Relaxed structures: Pm-3m ThTe(100) on Fd-3m LaNi2(100)

9 cells of ThTe(100) on 5 of LaNi2(100), with [001] along [01-3]; the film is strained by −0.4% and −0.4% in the plane and +0.6% along its normal. The learned potential PET-MAD placed the film on the substrate, for up to three pairs of terminations. DFT then relaxed up to 6 Å on each side of the interface, with the rest of the substrate held and the rest of the film rigid, and the same atoms of each slab alone.

The interface (35 La, 70 Ni, 27 Te and 27 Th atoms), relaxed in r2SCAN+rVV10:
159
Lattice="5.1454 10.2909 0 -10.2909 5.1454 0 0 0 38.4" pbc="T T F"
La -7.72 5.134 7.532
La -2.575 5.134 7.532
La -7.72 10.28 7.532
La -2.575 10.28 7.532
La 2.571 10.28 7.532
Ni 0 1.243 8.62
Ni -5.145 3.894 8.627
Ni 0 3.894 8.627
Ni -5.145 6.389 8.62
Ni 0 6.389 8.62
Ni -5.145 9.039 8.627
Ni 0 9.039 8.627
Ni -5.145 11.534 8.62
Ni 0 11.534 8.62
Ni -5.145 14.184 8.627
La -2.572 2.563 9.394
La -7.718 7.708 9.394
La -2.572 7.708 9.394
La 2.573 7.708 9.394
La -2.572 12.854 9.394
Ni -8.953 5.142 10.285
Ni -6.486 5.142 10.287
Ni -3.808 5.142 10.285
Ni -1.34 5.142 10.287
Ni 1.338 5.142 10.285
Ni -6.485 10.288 10.287
Ni -3.808 10.287 10.285
Ni -1.34 10.288 10.287
Ni 1.338 10.287 10.285
Ni 3.805 10.288 10.287
La -5.143 2.573 11.228
La 0.002 2.573 11.228
La -5.143 7.718 11.228
La 0.002 7.718 11.228
La -5.143 12.864 11.228
Ni -2.572 1.291 12.114
Ni -2.572 3.853 12.112
Ni -7.717 6.437 12.114
Ni -2.572 6.437 12.114
Ni 2.574 6.437 12.114
Ni -7.717 8.998 12.112
Ni -2.572 8.998 12.112
Ni 2.574 8.998 12.112
Ni -2.572 11.582 12.114
Ni -2.572 14.144 12.112
La 0 0 13.015
La -5.145 5.145 13.015
La 0 5.145 13.015
La -5.145 10.291 13.015
La 0 10.291 13.015
Ni -3.859 2.573 13.925
Ni -1.286 2.573 13.925
Ni 1.286 2.573 13.925
Ni -6.432 7.718 13.925
Ni -3.859 7.718 13.925
Ni -1.286 7.718 13.925
Ni 1.286 7.718 13.925
Ni 3.859 7.718 13.925
Ni -3.859 12.864 13.925
Ni -1.286 12.864 13.925
La 2.587 5.204 14.844
La 2.562 10.227 14.845
La -2.572 10.292 14.795
La -7.727 5.132 14.867
La -2.567 5.165 14.864
Ni -0.021 1.274 15.616
Ni 0.022 3.871 15.611
Ni 0.046 6.473 15.713
Ni -5.058 9.002 15.741
Ni -0.081 11.577 15.743
Ni -5.189 14.109 15.72
Ni -5.211 3.871 15.772
Ni -5.081 6.421 15.771
Ni 0.017 9.009 15.778
Ni -5.154 11.57 15.779
La -2.868 2.501 16.66
La -7.414 7.789 16.673
La -2.56 7.848 16.714
La -2.57 12.738 16.713
La 2.58 7.714 16.823
Ni -9.112 5.102 17.417
Ni -1.183 5.19 17.405
Ni -3.761 5.113 17.526
Ni 1.298 5.071 17.453
Ni -6.529 5.174 17.535
Ni 3.846 10.373 17.468
Ni -6.231 10.167 17.606
Ni -3.893 10.237 17.633
Ni -1.236 10.339 17.633
Ni 1.102 10.404 17.607
La 0.004 2.581 18.015
La 0.019 7.571 18.574
La -5.145 12.988 18.568
La -5.376 3.171 18.896
La -4.89 7.106 18.893
Ni -2.072 3.886 19.248
Ni 2.645 5.824 19.286
Ni -8.238 6.409 19.269
Ni 2.511 9.569 19.287
Ni -2.972 1.652 19.372
Ni -8.012 4.099 19.383
Ni -2.265 6.194 19.379
Ni -7.245 8.602 19.405
Ni -2.537 9.106 19.419
Ni -2.58 11.459 19.418
Th -5.145 10.029 20.607
Th 0.053 10.537 20.602
Th -0.823 0.672 20.681
Th 0.868 4.427 20.697
Th 2.589 7.695 21.116
Th -3.202 4.197 21.418
Th -7.052 6.062 21.414
Th -3.354 12.826 21.548
Th -1.758 7.731 21.553
Te -2.565 1.651 23.343
Te -5.918 3.424 23.301
Te -4.336 6.835 23.298
Te -7.686 8.604 23.35
Te -9.389 5.119 23.423
Te -0.865 5.142 23.423
Te -2.555 10.276 23.395
Te 0.777 8.633 23.493
Te -5.882 11.917 23.495
Th 0.02 2.557 25.155
Th -3.419 4.258 25.227
Th -6.833 6 25.229
Th 1.74 5.992 25.174
Th -5.129 9.394 25.242
Th 3.442 9.413 25.177
Th 0.023 11.155 25.239
Th -1.722 7.703 25.297
Th -3.384 12.848 25.296
Te -2.553 1.699 27.159
Te -5.984 3.414 27.159
Te -9.414 5.129 27.159
Te -0.838 5.129 27.159
Te -4.268 6.844 27.159
Te -7.699 8.559 27.159
Te 0.877 8.559 27.159
Te -2.553 10.275 27.159
Te -5.984 11.99 27.159
Th 0.017 2.551 29.214
Th -3.413 4.266 29.214
Th -6.844 5.981 29.214
Th 1.732 5.981 29.214
Th -1.698 7.696 29.214
Th -5.128 9.411 29.214
Th 3.447 9.411 29.214
Th 0.017 11.127 29.214
Th -3.413 12.842 29.214
Te -2.558 1.698 30.942
Te -5.988 3.414 30.942
Te -9.418 5.129 30.942
Te -0.843 5.129 30.942
Te -4.273 6.844 30.942
Te -7.703 8.559 30.942
Te 0.873 8.559 30.942
Te -2.558 10.274 30.942
Te -5.988 11.989 30.942

The strained slab of Pm-3m ThTe(100) alone (27 Te and 27 Th atoms), relaxed in r2SCAN+rVV10:
54
Lattice="5.1454 10.2909 0 -10.2909 5.1454 0 0 0 22.4" pbc="T T F"
Th 0.033 2.549 6.435
Th -3.397 4.264 6.434
Th -6.825 5.978 6.435
Th 1.748 5.979 6.435
Th -1.682 7.694 6.434
Th -5.111 9.409 6.435
Th 3.464 9.409 6.435
Th 0.033 11.125 6.434
Th -3.395 12.838 6.434
Te -2.539 1.69 8.251
Te -5.97 3.405 8.252
Te -9.4 5.12 8.251
Te -0.824 5.121 8.252
Te -4.254 6.836 8.252
Te -7.685 8.551 8.251
Te 0.891 8.551 8.252
Te -2.539 10.266 8.252
Te -5.97 11.981 8.251
Th 0.034 2.547 10.179
Th -3.397 4.262 10.179
Th -6.827 5.978 10.18
Th 1.749 5.978 10.179
Th -1.682 7.693 10.179
Th -5.112 9.408 10.18
Th 3.464 9.408 10.179
Th 0.034 11.123 10.179
Th -3.397 12.838 10.18
Te -2.539 1.689 12.1
Te -5.969 3.404 12.1
Te -9.399 5.119 12.1
Te -0.824 5.119 12.1
Te -4.254 6.834 12.1
Te -7.684 8.549 12.1
Te 0.891 8.549 12.1
Te -2.539 10.264 12.1
Te -5.969 11.979 12.1
Th 0.032 2.54 14.155
Th -3.399 4.255 14.155
Th -6.829 5.971 14.155
Th 1.747 5.971 14.155
Th -1.684 7.686 14.155
Th -5.114 9.401 14.155
Th 3.462 9.401 14.155
Th 0.032 11.116 14.155
Th -3.399 12.831 14.155
Te -2.543 1.688 15.883
Te -5.974 3.403 15.883
Te -9.404 5.118 15.883
Te -0.828 5.118 15.883
Te -4.258 6.833 15.883
Te -7.689 8.549 15.883
Te 0.887 8.549 15.883
Te -2.543 10.264 15.883
Te -5.974 11.979 15.883

The interface (35 La, 70 Ni, 27 Te and 27 Th atoms), relaxed in r2SCAN+rVV10:
159
Lattice="5.1454 10.2909 0 -10.2909 5.1454 0 0 0 38.4" pbc="T T F"
La -2.591 2.595 7.086
La -7.737 7.74 7.086
La -2.591 7.74 7.086
La 2.554 7.74 7.086
La -2.591 12.886 7.086
Ni -7.758 5.153 7.557
Ni -2.612 5.153 7.557
Ni 2.533 5.153 7.557
Ni -2.612 10.299 7.557
Ni 2.533 10.299 7.557
La -0.001 0.013 9.39
La -5.147 5.158 9.39
La -0.001 5.158 9.39
La -5.147 10.303 9.39
La -0.001 10.303 9.39
Ni -2.571 1.357 9.473
Ni -2.569 3.792 9.476
Ni -7.716 6.503 9.473
Ni -2.571 6.503 9.473
Ni 2.575 6.503 9.473
Ni -7.714 8.937 9.476
Ni -2.569 8.937 9.476
Ni 2.577 8.937 9.476
Ni -2.571 11.648 9.473
Ni -2.569 14.083 9.476
Ni -3.941 2.573 11.061
Ni -1.202 2.573 11.06
Ni 1.204 2.573 11.061
Ni -6.347 7.718 11.06
Ni -3.941 7.719 11.061
Ni -1.202 7.718 11.06
Ni 1.204 7.719 11.061
Ni -6.347 12.864 11.06
Ni -3.941 12.864 11.061
Ni -1.202 12.864 11.06
La -7.722 5.143 11.845
La -2.576 5.143 11.845
La 2.569 5.143 11.845
La -2.576 10.289 11.845
La 2.569 10.289 11.845
Ni -0.001 1.255 12.775
Ni -5.146 3.892 12.778
Ni 0 3.892 12.778
Ni -5.147 6.4 12.775
Ni -0.001 6.4 12.775
Ni -5.146 9.038 12.778
Ni 0 9.038 12.778
Ni -5.147 11.546 12.775
Ni -0.001 11.546 12.775
Ni -5.146 14.183 12.778
La -2.573 2.573 13.67
La -7.718 7.718 13.67
La -2.573 7.718 13.67
La 2.573 7.718 13.67
La -2.573 12.864 13.67
Ni 1.296 10.292 14.518
Ni 3.882 10.297 14.53
Ni -6.373 5.115 14.644
Ni -3.891 5.115 14.624
Ni -9.014 5.159 14.587
Ni -1.286 5.189 14.61
Ni 1.234 5.184 14.598
Ni -3.872 10.245 14.634
Ni -6.404 10.262 14.587
Ni -1.308 10.293 14.582
La 0.047 2.697 15.441
La -5.15 12.715 15.441
La -5.15 7.703 15.566
La -0.019 7.952 15.613
La -0.002 12.6 15.655
Ni 2.526 6.401 16.246
Ni -2.589 3.811 16.344
Ni -7.715 3.895 16.317
Ni -7.695 6.451 16.344
Ni 2.525 9.038 16.264
Ni -7.668 9.1 16.317
Ni 2.517 11.454 16.319
Ni -2.57 6.439 16.388
Ni -2.516 8.999 16.413
Ni -2.562 11.557 16.381
La 4.926 10.277 17.197
La -4.709 5.052 17.641
La -0.382 5.165 17.58
La -4.59 10.246 17.767
Ni -1.29 2.42 17.936
Ni 3.831 7.693 17.873
Ni 1.304 7.753 17.946
Ni -3.852 2.306 18.065
Ni -6.429 7.819 18.103
Ni -8.864 7.893 18.064
Ni -3.894 12.907 18.113
Ni -1.513 12.938 18.17
Ni -1.283 7.652 18.31
Ni -3.673 7.753 18.306
La -0.977 10.27 18.616
La -7.842 5.223 18.814
La -7.559 10.518 18.833
La 2.366 9.732 19.3
Ni 0.248 1.99 19.875
Ni 0.421 6.947 19.965
Ni -5.285 6.978 19.998
Ni -0.171 12.928 20.046
Ni -5.475 13.3 19.965
La -2.352 2.899 20.186
La -2.681 6.27 20.691
Th -3.125 12.373 20.903
Th -7.459 7.878 21.147
Th -4.172 9.129 21.245
Th 0.226 4.457 21.332
Th -6.081 4.718 21.454
Th -0.005 0.034 21.744
Th 3.347 6.716 21.862
Th -0.287 8.341 21.871
Th 1.033 11.806 22.15
Te -1.187 2.485 23.738
Te 2.354 9.318 23.79
Te -7.963 5.956 23.884
Te -2.814 7.623 23.87
Te -6.224 9.395 23.87
Te -1.277 11.01 23.902
Te -4.548 12.843 23.892
Te -4.463 4.183 24.012
Te 0.686 6.03 23.982
Th 1.456 3.365 25.619
Th -1.931 5.076 25.701
Th -5.395 6.792 25.684
Th 3.214 6.816 25.734
Th -0.26 8.524 25.744
Th -3.702 10.21 25.71
Th 4.893 10.247 25.713
Th -1.971 13.666 25.685
Th 1.466 11.923 25.772
Te -1.105 2.51 27.643
Te -4.535 4.225 27.643
Te -7.966 5.94 27.643
Te 0.61 5.94 27.643
Te -2.82 7.655 27.643
Te -6.251 9.37 27.643
Te 2.325 9.37 27.643
Te -1.105 11.086 27.643
Te -4.535 12.801 27.643
Th 1.465 3.362 29.698
Th -1.965 5.077 29.698
Th -5.395 6.792 29.698
Th 3.18 6.792 29.698
Th -0.25 8.507 29.698
Th -3.68 10.222 29.698
Th 4.896 10.222 29.698
Th 1.465 11.938 29.698
Th -1.965 13.653 29.698
Te -1.109 2.509 31.427
Te -4.54 4.225 31.427
Te -7.97 5.94 31.427
Te 0.606 5.94 31.427
Te -2.825 7.655 31.427
Te -6.255 9.37 31.427
Te 2.321 9.37 31.427
Te -1.109 11.085 31.427
Te -4.54 12.8 31.427

The interface (35 La, 70 Ni, 27 Te and 27 Th atoms), relaxed in r2SCAN+rVV10:
159
Lattice="5.1454 10.2909 0 -10.2909 5.1454 0 0 0 38.4" pbc="T T F"
Ni 0.004 1.285 7.625
Ni -5.143 3.862 7.628
Ni 0.002 3.862 7.628
Ni -5.142 6.431 7.625
Ni 0.004 6.431 7.625
Ni -5.143 9.008 7.628
Ni 0.002 9.008 7.628
Ni -5.142 11.576 7.625
Ni 0.004 11.576 7.625
Ni -5.143 14.153 7.628
La -2.573 2.581 7.667
La -7.719 7.727 7.667
La -2.573 7.727 7.667
La 2.572 7.727 7.667
La -2.573 12.872 7.667
Ni -8.923 5.147 9.152
Ni -6.511 5.145 9.153
Ni -3.777 5.147 9.152
Ni -1.365 5.145 9.153
Ni 1.368 5.147 9.152
Ni -6.511 10.29 9.153
Ni -3.777 10.292 9.152
Ni -1.365 10.29 9.153
Ni 1.368 10.292 9.152
Ni 3.78 10.29 9.153
La 0.001 2.571 9.957
La -5.145 7.716 9.957
La 0.001 7.716 9.957
La -5.145 12.862 9.957
La 0.001 12.862 9.957
Ni -2.571 1.32 10.879
Ni -2.572 3.825 10.877
Ni -7.716 6.466 10.879
Ni -2.571 6.466 10.879
Ni 2.575 6.466 10.879
Ni -7.718 8.971 10.877
Ni -2.572 8.971 10.877
Ni 2.573 8.971 10.877
Ni -2.571 11.611 10.879
Ni -2.572 14.116 10.877
La -5.144 5.143 11.767
La 0.002 5.143 11.767
La -5.144 10.289 11.767
La 0.002 10.289 11.767
La -5.144 15.434 11.767
Ni -3.859 2.573 12.689
Ni -1.286 2.573 12.689
Ni 1.286 2.573 12.689
Ni -6.432 7.718 12.689
Ni -3.859 7.718 12.689
Ni -1.286 7.718 12.689
Ni 1.286 7.718 12.689
Ni 3.859 7.718 12.689
Ni -3.859 12.864 12.689
Ni -1.286 12.864 12.689
La -7.718 5.145 13.599
La -2.573 5.145 13.599
La 2.573 5.145 13.599
La -2.573 10.291 13.599
La 2.573 10.291 13.599
Ni -5.085 3.809 14.415
Ni -5.156 6.427 14.44
Ni -0.029 6.451 14.444
Ni -5.147 9.033 14.446
Ni 0.151 1.335 14.548
Ni 0.102 3.818 14.467
Ni -0.032 8.938 14.497
Ni -0.021 11.597 14.465
Ni -5.133 11.66 14.471
Ni -5.149 14.177 14.542
La -2.315 2.565 15.367
La -2.665 12.814 15.402
La 2.678 7.74 15.601
La -7.355 7.779 15.711
La -3.108 7.668 15.822
Ni -6.388 5.058 16.055
Ni -6.39 10.422 16.133
Ni -3.838 5.095 16.243
Ni -1.219 5.096 16.219
Ni 1.261 5.087 16.18
Ni -1.33 10.198 16.233
Ni 1.186 10.349 16.164
Ni -3.855 10.383 16.219
Ni 3.975 10.382 16.326
Ni -8.943 5.172 16.368
La -4.982 2.768 17.192
La -0.176 7.323 17.151
La 0.252 2.531 17.485
Ni -2.643 1.532 17.879
Ni 2.418 9.401 17.939
La -5.01 13.318 17.866
Ni -2.344 14.023 17.888
Ni -2.38 4.032 18.048
Ni -2.541 11.546 18.062
Ni 2.391 5.304 18.228
La -5.828 5.954 18.405
Ni -2.63 8.946 18.354
La -5.235 9.872 18.409
Ni -2.739 6.339 18.735
La -0.203 10.355 18.716
Ni -8.823 5.248 19.149
Ni -7.306 8.293 19.462
La -1.236 0.709 19.846
La 0.171 4.712 19.814
Th 2.171 7.569 19.752
Th -3.159 3.942 20.456
Th -1.688 13.653 20.611
Th -1.332 7.52 20.754
Th -4.631 7.378 20.855
La -2.963 10.654 20.929
Th -8.492 6.764 21.205
Th -6.971 10.228 21.419
Th -5.328 13.68 21.547
Th 1.178 10.409 21.585
Te 0.534 4.332 23.229
Te -1.2 0.92 23.253
Te -4.673 2.704 23.274
Te -2.899 6.038 23.293
Te 2.213 7.789 23.279
Te -1.203 9.488 23.431
Te -8.09 4.394 23.453
Te -6.398 7.81 23.495
Te -4.712 11.259 23.517
Th -2.069 3.505 25.121
Th -5.489 5.216 25.148
Th -3.78 8.633 25.132
Th -2.07 12.089 25.149
Th -0.358 6.912 25.164
Th -8.97 6.957 25.204
Th -7.266 10.376 25.238
Th 1.354 10.384 25.205
Th -5.526 13.822 25.224
Te -1.228 0.94 27.12
Te -4.659 2.655 27.12
Te -8.089 4.37 27.12
Te 0.487 4.37 27.12
Te -2.943 6.085 27.12
Te -6.374 7.801 27.12
Te 2.202 7.801 27.12
Te -1.228 9.516 27.12
Te -4.659 11.231 27.12
Th -2.088 3.507 29.175
Th -5.519 5.222 29.175
Th -8.949 6.937 29.175
Th -0.373 6.937 29.175
Th -3.803 8.652 29.175
Th -7.234 10.368 29.175
Th 1.342 10.368 29.175
Th -2.088 12.083 29.175
Th -5.519 13.798 29.175
Te -1.233 0.94 30.904
Te -4.663 2.655 30.904
Te -8.093 4.37 30.904
Te 0.482 4.37 30.904
Te -2.948 6.085 30.904
Te -6.378 7.8 30.904
Te 2.198 7.8 30.904
Te -1.233 9.515 30.904
Te -4.663 11.23 30.904
